V4C2SnGe (P-6m2)

This crystal was built from V2CSn (P63/mmc; itself a constructed crystal) by making a 1 + 1 superlattice of Sn and Ge (0001) planes (on the ordered crystal's own axes).

We optimised the atoms and lattice with plane-wave r2SCAN in our DFT code, keeping the symmetry. We then ran the hybrid HSE06 (our DFT code) on the result. For comparison we relaxed it with PBEsol (our DFT code) and the machine-learned potential PET-MAD-S 1.6.

Computing times, on virtual CPUs of a shared AMD EPYC server
Method | k-points | One run
r2SCAN (our DFT code) | 14×14×3 | 47 s on 1 CPU
r2SCAN (VASP) | 14×14×3 | not given
PBEsol (our DFT code) | 14×14×3 | 28 s on 1 CPU
MS2 (GPAW) | 14×14×3 | not given
HSE06 (our DFT code) | 13×13×3 | 70 s on 8 CPUs
PET-MAD-S 1.6 | n/a | under 1 s on 1 CPU
One run is the wall time to compute the 8-atom cell from scratch, at fixed geometry with those k-points, plus any analysis of its bands, orbitals and charges, which differs between methods.

The formation energy's elemental references include diamond-cubic C. HSE06 tends to make a metal's bands too wide and its moments too large, so a GGA is often nearer to measurement. The density of states is a broadened average over interpolated bands, and can be 20% or more from the value at the Fermi level itself.

Hexagonal, P-6m2 (No. 187), with a = 3.050 Å, c = 12.470 Å
C 2g (0, 0, 0.2386)
V 2i (2/3, 1/3, 0.3199), 2h (1/3, 2/3, 0.1542)
Ge 1e (2/3, 1/3, 0)
Sn 1d (1/3, 2/3, 1/2)

At 0 K, PBEsol finds no imaginary vibration at the zone centre.

Property | Method and value
Formation energy (eV/atom) | r2SCAN gives −0.482, PBEsol gives −0.505, PET-MAD-S 1.6 gives −0.487
Volume per atom (Å³) | r2SCAN gives 12.56, PBEsol gives 12.31, PET-MAD-S 1.6 gives 12.55
Bulk modulus (GPa) | PBEsol gives 185, PET-MAD-S 1.6 gives 147
Density of states within 0.4 eV of E_F (states/eV per atom) | r2SCAN gives 0.69, HSE06 gives 0.49, PBEsol gives 0.71
Shear modulus (GPa) | PBEsol gives 101, PET-MAD-S 1.6 gives 88
Debye temperature from elasticity (K) | PBEsol gives 541, PET-MAD-S 1.6 gives 506

It has no band gap in r2SCAN, and the states at the Fermi level are mainly V d. It has none in HSE06 either.